Relaxed structures: Cmc21 Sr2Nb2O7(010) on F-43m InP(100)

3 cells of Sr2Nb2O7(010) on 4 of InP(100), with [001] along [001]; the film is strained by +3.0% and −0.9% in the plane and −0.4% along its normal. The learned potential PET-MAD placed the film on the substrate, for up to three pairs of terminations. DFT then relaxed up to 6 Å on each side of the interface, with the rest of the substrate held and the rest of the film rigid, and the same atoms of each slab alone.

The interface (32 In, 24 Nb, 84 O, 32 P and 24 Sr atoms), relaxed in r2SCAN+rVV10:
196
Lattice="4.162 4.162 0 -8.3241 8.3241 0 0 0 61.44" pbc="T T F"
In -0.001 0.005 6.613
In -4.163 4.167 6.613
P 0.001 2.387 6.82
P 0.001 5.946 6.818
P -4.161 6.549 6.82
P -4.161 10.108 6.818
In -2.08 6.242 8.373
In 2.078 6.243 8.374
In -6.242 10.404 8.373
In -2.084 10.405 8.374
P -2.088 4.161 9.861
P 2.088 4.16 9.862
P -6.25 8.323 9.861
P -2.074 8.322 9.862
In 0 0 11.325
In -4.162 4.162 11.325
In 0 4.162 11.325
In -4.162 8.324 11.325
P 0 2.081 12.796
P -4.162 6.243 12.796
P 0 6.243 12.796
P -4.162 10.405 12.796
In -2.081 2.081 14.268
In 2.081 2.081 14.268
In -6.243 6.243 14.268
In -2.081 6.243 14.268
P -2.081 4.162 15.739
P 2.081 4.162 15.739
P -6.243 8.324 15.739
P -2.081 8.324 15.739
In 0 0 17.211
In -4.162 4.162 17.211
In 0 4.162 17.211
In -4.162 8.324 17.211
P 0 2.081 18.683
P -4.162 6.243 18.683
P 0 6.243 18.683
P -4.162 10.405 18.683
In -2.081 2.081 20.154
In 2.081 2.081 20.154
In -6.243 6.243 20.154
In -2.081 6.243 20.154
P -2.081 4.162 21.625
P 2.081 4.162 21.625
P -6.243 8.324 21.625
P -2.081 8.324 21.625
In 0 0 23.097
In -4.162 4.162 23.097
In 0 4.162 23.097
In -4.162 8.324 23.097
P -0.047 2.092 24.52
P -4.152 10.39 24.523
P -4.127 6.25 24.607
P -0.04 6.242 24.619
In -6.277 10.358 25.915
In -2.081 2.146 26.049
In -6.25 6.269 26.019
In -2.094 6.244 26.198
P 2.438 4.101 27.358
P -6.614 8.351 27.531
P -1.898 8.424 27.623
P -2.237 4.101 27.755
In -4.278 8.615 28.131
In 0.167 4.108 28.218
Sr 3.739 3.945 30.137
O -4.259 9.775 30.051
O 1.105 4.549 30.242
O -1.268 7.027 30.367
O -0.515 2.239 30.593
O -3.571 5.269 30.659
Sr -1.82 9.469 30.668
Sr 1.14 7.001 30.847
O -6.246 7.865 30.785
Nb 0.425 3.416 31.595
Nb -2.349 6.218 31.582
Nb -5.127 9.005 31.597
O 2.121 2.367 31.854
O -1.075 4.7 31.929
O -3.498 7.88 31.921
O 1.709 5.06 32.939
O -3.626 10.424 32.901
O -0.755 7.582 32.956
O -0.136 2.77 33.46
O -2.993 5.657 33.504
O -5.751 8.416 33.467
Nb -1.484 1.574 34.338
Nb -7.025 7.104 34.316
Nb -4.208 4.351 34.361
Sr -0.781 5.024 34.544
O 0.022 0.283 34.586
Sr 1.996 2.236 34.603
O -5.49 5.863 34.599
Sr -3.568 7.81 34.582
O -2.631 3.157 34.664
O 1.713 4.732 35.691
O -1.062 7.507 35.691
O -3.836 10.281 35.691
O -0.373 2.654 36.163
O -3.148 5.429 36.163
O -5.923 8.203 36.163
O 2.153 2.413 37.227
O -0.622 5.187 37.227
O -3.397 7.962 37.227
Sr -0.093 0.176 37.269
Sr -2.867 2.951 37.269
Sr -5.642 5.725 37.269
Nb 0.609 3.67 37.512
Nb -2.166 6.444 37.512
Nb -4.941 9.219 37.512
O 1.894 4.92 38.39
O -0.881 7.695 38.39
O -3.655 10.47 38.39
O -0.179 2.844 38.933
O -2.954 5.618 38.933
O -5.729 8.393 38.933
O -0.038 0.219 39.911
O -2.813 2.994 39.911
O -5.587 5.769 39.911
Nb 2.556 5.601 40.242
Nb -0.219 8.375 40.242
Nb -2.993 11.15 40.242
O 1.485 4.522 41.237
O -1.29 7.296 41.237
O -4.065 10.071 41.237
Sr 1.709 1.981 41.382
Sr -1.066 4.755 41.382
Sr -3.841 7.53 41.382
O -0.735 2.301 41.652
O -3.509 5.076 41.652
O -6.284 7.851 41.652
O 2.732 2.992 43.468
O -0.043 5.767 43.468
O -2.817 8.541 43.468
Sr 2.402 5.444 43.733
Sr -0.372 8.219 43.733
Sr -3.147 10.993 43.733
O 0.791 1.048 43.883
O -1.983 3.822 43.883
O -4.758 6.597 43.883
Nb 1.863 2.125 44.877
Nb -0.912 4.9 44.877
Nb -3.686 7.674 44.877
O 0.654 3.685 45.207
O -2.12 6.46 45.207
O -4.895 9.234 45.207
O 3.286 3.54 46.189
O 0.511 6.314 46.189
O -2.264 9.089 46.189
O 1.202 1.451 46.73
O -1.573 4.226 46.73
O -4.347 7.001 46.73
Nb -0.087 0.204 47.608
Nb -2.862 2.979 47.608
Nb -5.637 5.753 47.608
Sr 0.602 3.644 47.849
Sr -2.173 6.419 47.849
Sr -4.947 9.193 47.849
O -1.315 1.72 47.891
O -4.09 4.494 47.891
O -6.864 7.269 47.891
O 3.1 3.345 48.958
O 0.326 6.119 48.958
O -2.449 8.894 48.958
O 1.014 1.267 49.43
O -1.761 4.041 49.43
O -4.535 6.816 49.43
O 0.772 3.802 50.493
O -2.003 6.577 50.493
O -4.778 9.352 50.493
Sr -1.477 1.564 50.565
Sr -4.252 4.339 50.565
Sr -7.026 7.114 50.565
Nb 2.025 2.283 50.767
Nb -0.75 5.058 50.767
Nb -3.525 7.833 50.767
O 3.279 3.541 51.651
O 0.504 6.316 51.651
O -2.271 9.09 51.651
O 1.239 1.496 52.216
O -1.535 4.271 52.216
O -4.31 7.046 52.216
O -1.506 1.53 53.199
O -4.281 4.305 53.199
O -7.055 7.08 53.199
Nb 3.845 4.105 53.609
Nb 1.07 6.88 53.609
Nb -1.704 9.655 53.609
Sr 0.215 3.256 54.17
Sr -2.56 6.031 54.17
Sr -5.335 8.806 54.17
O 2.731 2.991 54.484
O -0.044 5.765 54.484
O -2.819 8.54 54.484
O 0.628 0.889 54.856
O -2.147 3.664 54.856
O -4.921 6.439 54.856

The strained slab of Cmc21 Sr2Nb2O7(010) alone (24 Nb, 84 O and 24 Sr atoms), relaxed in r2SCAN+rVV10:
132
Lattice="4.162 4.162 0 -8.3241 8.3241 0 0 0 38.4" pbc="T T F"
O 1.33 4.368 6.903
O -1.445 7.142 6.902
O -4.22 9.917 6.902
O -0.721 2.317 7.279
O -3.495 5.092 7.28
O -6.27 7.866 7.279
Sr 3.7 3.964 7.571
Sr 0.925 6.739 7.571
Sr -1.849 9.514 7.571
Nb 0.392 3.43 8.16
Nb -2.382 6.205 8.16
Nb -5.157 8.979 8.16
O 1.972 2.236 8.566
O -0.802 5.011 8.567
O -3.576 7.786 8.567
O 1.923 4.96 9.556
O -0.851 7.734 9.556
O -3.627 10.51 9.556
O -0.192 2.845 10.106
O -2.967 5.62 10.107
O -5.742 8.394 10.106
Nb -1.442 1.596 10.999
Nb -4.216 4.371 10.999
Nb -6.991 7.146 10.999
Sr 1.996 2.263 11.197
Sr -0.779 5.037 11.198
Sr -3.554 7.811 11.198
O 0.082 0.342 11.268
O -2.693 3.117 11.268
O -5.468 5.891 11.267
O 1.713 4.739 12.331
O -1.062 7.514 12.331
O -3.836 10.288 12.331
O -0.373 2.661 12.803
O -3.148 5.436 12.803
O -5.923 8.21 12.803
Sr -0.093 0.183 13.909
O 2.153 2.42 13.867
Sr -2.867 2.958 13.909
O -0.622 5.194 13.867
Sr -5.642 5.732 13.909
O -3.397 7.969 13.867
Nb 0.609 3.677 14.152
Nb -2.166 6.452 14.152
Nb -4.941 9.226 14.152
O 1.894 4.927 15.03
O -0.881 7.702 15.03
O -3.655 10.477 15.03
O -0.179 2.851 15.574
O -2.954 5.625 15.574
O -5.729 8.4 15.574
O -0.038 0.226 16.552
O -2.813 3.001 16.552
O -5.587 5.776 16.552
Nb 2.556 5.608 16.883
Nb -0.219 8.382 16.883
Nb -2.993 11.157 16.883
O 1.485 4.529 17.877
O -1.29 7.303 17.877
O -4.065 10.078 17.877
Sr 1.709 1.988 18.022
Sr -1.066 4.762 18.022
Sr -3.841 7.537 18.022
O -0.735 2.308 18.292
O -3.51 5.083 18.292
O -6.284 7.858 18.292
O 2.732 2.999 20.108
O -0.043 5.774 20.108
O -2.817 8.548 20.108
Sr 2.402 5.451 20.373
Sr -0.372 8.226 20.373
Sr -3.147 11 20.373
O 0.791 1.054 20.523
O -1.983 3.829 20.523
O -4.758 6.604 20.523
Nb 1.863 2.132 21.517
Nb -0.912 4.907 21.517
Nb -3.686 7.681 21.517
O 0.654 3.692 21.847
O -2.12 6.467 21.847
O -4.895 9.241 21.847
O 3.286 3.547 22.829
O 0.511 6.321 22.829
O -2.263 9.096 22.829
O 1.202 1.458 23.37
O -1.573 4.233 23.37
O -4.347 7.008 23.37
Nb -0.087 0.211 24.248
Nb -2.862 2.986 24.248
Nb -5.637 5.761 24.248
O -1.315 1.727 24.531
Sr 0.602 3.651 24.49
O -4.09 4.501 24.531
Sr -2.173 6.425 24.49
O -6.864 7.276 24.531
Sr -4.947 9.2 24.49
O 3.1 3.352 25.599
O 0.326 6.126 25.599
O -2.449 8.901 25.599
O 1.014 1.274 26.071
O -1.761 4.048 26.071
O -4.535 6.823 26.071
O 0.772 3.809 27.134
O -2.003 6.584 27.134
O -4.778 9.359 27.134
Sr -1.477 1.571 27.206
Sr -4.252 4.346 27.206
Sr -7.026 7.121 27.206
Nb 2.025 2.29 27.407
Nb -0.75 5.065 27.407
Nb -3.525 7.84 27.407
O 3.279 3.548 28.292
O 0.504 6.323 28.292
O -2.271 9.097 28.292
O 1.239 1.503 28.856
O -1.535 4.278 28.856
O -4.31 7.053 28.856
O -1.506 1.537 29.84
O -4.281 4.312 29.84
O -7.056 7.087 29.84
Nb 3.845 4.112 30.249
Nb 1.07 6.887 30.249
Nb -1.704 9.662 30.249
Sr 0.215 3.263 30.81
Sr -2.56 6.038 30.81
Sr -5.335 8.812 30.81
O 2.731 2.998 31.124
O -0.044 5.772 31.124
O -2.819 8.547 31.124
O 0.628 0.896 31.496
O -2.147 3.671 31.496
O -4.921 6.446 31.496

The interface (32 In, 24 Nb, 84 O, 32 P and 24 Sr atoms), relaxed in r2SCAN+rVV10:
196
Lattice="4.162 4.162 0 -8.3241 8.3241 0 0 0 64" pbc="T T F"
P 0.004 6.188 6.933
P -4.158 10.35 6.933
In -1.606 6.25 8.756
In 1.603 6.253 8.766
In -5.768 10.412 8.756
In -2.56 10.415 8.766
P -2.086 4.17 10.167
P 2.081 4.167 10.164
P -6.248 8.332 10.167
P -2.081 8.329 10.164
In -0.003 0.025 11.662
In -0.002 4.137 11.658
In -4.165 4.187 11.662
In -4.164 8.3 11.658
P 0 2.081 13.127
P -4.162 6.243 13.127
P 0 6.243 13.127
P -4.162 10.405 13.127
In -2.081 2.081 14.598
In 2.081 2.081 14.598
In -6.243 6.243 14.598
In -2.081 6.243 14.598
P -2.081 4.162 16.07
P 2.081 4.162 16.07
P -6.243 8.324 16.07
P -2.081 8.324 16.07
In 0 0 17.541
In -4.162 4.162 17.541
In 0 4.162 17.541
In -4.162 8.324 17.541
P 0 2.081 19.013
P -4.162 6.243 19.013
P 0 6.243 19.013
P -4.162 10.405 19.013
In -2.081 2.081 20.484
In 2.081 2.081 20.484
In -6.243 6.243 20.484
In -2.081 6.243 20.484
P -2.081 4.162 21.956
P 2.081 4.162 21.956
P -6.243 8.324 21.956
P -2.081 8.324 21.956
In 0 0 23.427
In -4.162 4.162 23.427
In 0 4.162 23.427
In -4.162 8.324 23.427
P 0 2.081 24.899
P -4.162 6.243 24.899
P 0 6.243 24.899
P -4.162 10.405 24.899
In 2.029 6.188 26.411
In -6.226 6.257 26.352
In -2.051 6.326 26.384
In -6.249 10.34 26.356
P 2.096 4.059 27.866
P -2.117 4.225 27.873
P -6.124 8.284 27.86
P -2.057 8.404 27.937
In -0.04 3.276 28.983
In -4.145 5.103 29.134
In -4.137 9.062 29.402
In -4.013 12.035 29.358
P -0.37 1.605 30.709
P -4.601 6.931 30.919
Sr 1.725 3.705 32.229
O -3.523 6.795 32.248
O -0.752 4.18 32.47
O -6.091 9.611 32.557
O 1.403 6.225 32.946
O -4.114 11.794 32.916
O -1.333 8.887 32.991
Sr -3.82 9.347 33.229
Sr -1.043 6.434 33.259
Nb -1.565 3.145 33.745
Nb -7.17 8.78 33.76
Nb -4.445 5.874 33.861
O -2.828 4.781 34.134
O -5.588 7.436 34.127
O 0.029 2.042 34.19
O -2.863 7.483 35.112
O -0.263 4.745 35.187
O -5.551 10.029 35.206
O -2.231 2.562 35.687
O -4.957 5.345 35.702
O -7.759 8.096 35.688
Nb 0.684 5.459 36.562
Nb -2.089 8.231 36.618
Nb -4.852 11.003 36.571
Sr -0.039 1.966 36.796
O 2.185 4.175 36.799
Sr -2.762 4.717 36.794
Sr -5.599 7.562 36.785
O -0.552 7.017 36.87
O -3.283 9.777 36.881
O -0.31 4.448 37.92
O -3.085 7.222 37.92
O -5.86 9.997 37.92
O 1.765 6.532 38.392
O -1.009 9.306 38.392
O -3.784 12.081 38.392
O 0.129 2.128 39.456
Sr 2.046 4.054 39.498
O -2.645 4.903 39.456
Sr -0.729 6.828 39.498
O -5.42 7.678 39.456
Sr -3.503 9.603 39.498
Nb -1.415 3.385 39.741
Nb -4.189 6.16 39.741
Nb -6.964 8.935 39.741
O -0.129 4.636 40.62
O -2.904 7.411 40.62
O -5.679 10.185 40.62
O -2.203 2.559 41.163
O -4.977 5.334 41.163
O -7.752 8.109 41.163
O 2.101 4.097 42.141
O -0.674 6.872 42.141
O -3.449 9.647 42.141
Nb 0.533 5.316 42.472
Nb -2.242 8.091 42.472
Nb -5.017 10.866 42.472
O -0.539 4.237 43.466
O -3.313 7.012 43.466
O -6.088 9.787 43.466
Sr -0.315 1.696 43.611
Sr -3.089 4.471 43.611
Sr -5.864 7.246 43.611
O 1.404 6.179 43.881
O -1.371 8.954 43.881
O -4.146 11.729 43.881
O 0.709 2.708 45.697
O -2.066 5.482 45.697
O -4.841 8.257 45.697
Sr 0.379 5.16 45.962
Sr -2.396 7.934 45.962
Sr -5.17 10.709 45.962
O 2.93 4.925 46.112
O 0.155 7.7 46.112
O -2.619 10.475 46.112
Nb -0.16 1.841 47.106
Nb -2.935 4.615 47.106
Nb -5.71 7.39 47.106
O -1.369 3.401 47.436
O -4.144 6.175 47.436
O -6.919 8.95 47.436
O 1.262 3.255 48.418
O -1.512 6.03 48.418
O -4.287 8.805 48.418
O -0.821 1.167 48.959
O -3.596 3.942 48.959
O -6.371 6.716 48.959
Nb 2.051 4.082 49.837
Nb -0.723 6.856 49.837
Nb -3.498 9.631 49.837
Sr -1.421 3.359 50.078
O 0.824 5.597 50.12
Sr -4.196 6.134 50.078
O -1.951 8.372 50.12
Sr -6.971 8.909 50.078
O -4.726 11.147 50.12
O 1.077 3.06 51.188
O -1.698 5.835 51.188
O -4.472 8.61 51.188
O 3.153 5.144 51.66
O 0.378 7.919 51.66
O -2.397 10.694 51.66
O -1.252 3.518 52.723
O -4.026 6.293 52.723
O -6.801 9.067 52.723
Sr 0.662 5.442 52.794
Sr -2.113 8.217 52.794
Sr -4.888 10.991 52.794
Nb 0.001 1.999 52.996
Nb -2.774 4.774 52.996
Nb -5.548 7.548 52.996
O 1.255 3.257 53.881
O -1.519 6.031 53.881
O -4.294 8.806 53.881
O -0.784 1.212 54.445
O -3.559 3.987 54.445
O -6.333 6.761 54.445
O 0.632 5.408 55.429
O -2.142 8.183 55.429
O -4.917 10.957 55.429
Nb 1.821 3.821 55.838
Nb -0.953 6.596 55.838
Nb -3.728 9.37 55.838
Sr -1.809 2.972 56.399
Sr -4.583 5.746 56.399
Sr -7.358 8.521 56.399
O 0.707 2.706 56.713
O -2.067 5.481 56.713
O -4.842 8.256 56.713
O 2.767 4.767 57.085
O -0.008 7.542 57.085
O -2.783 10.316 57.085
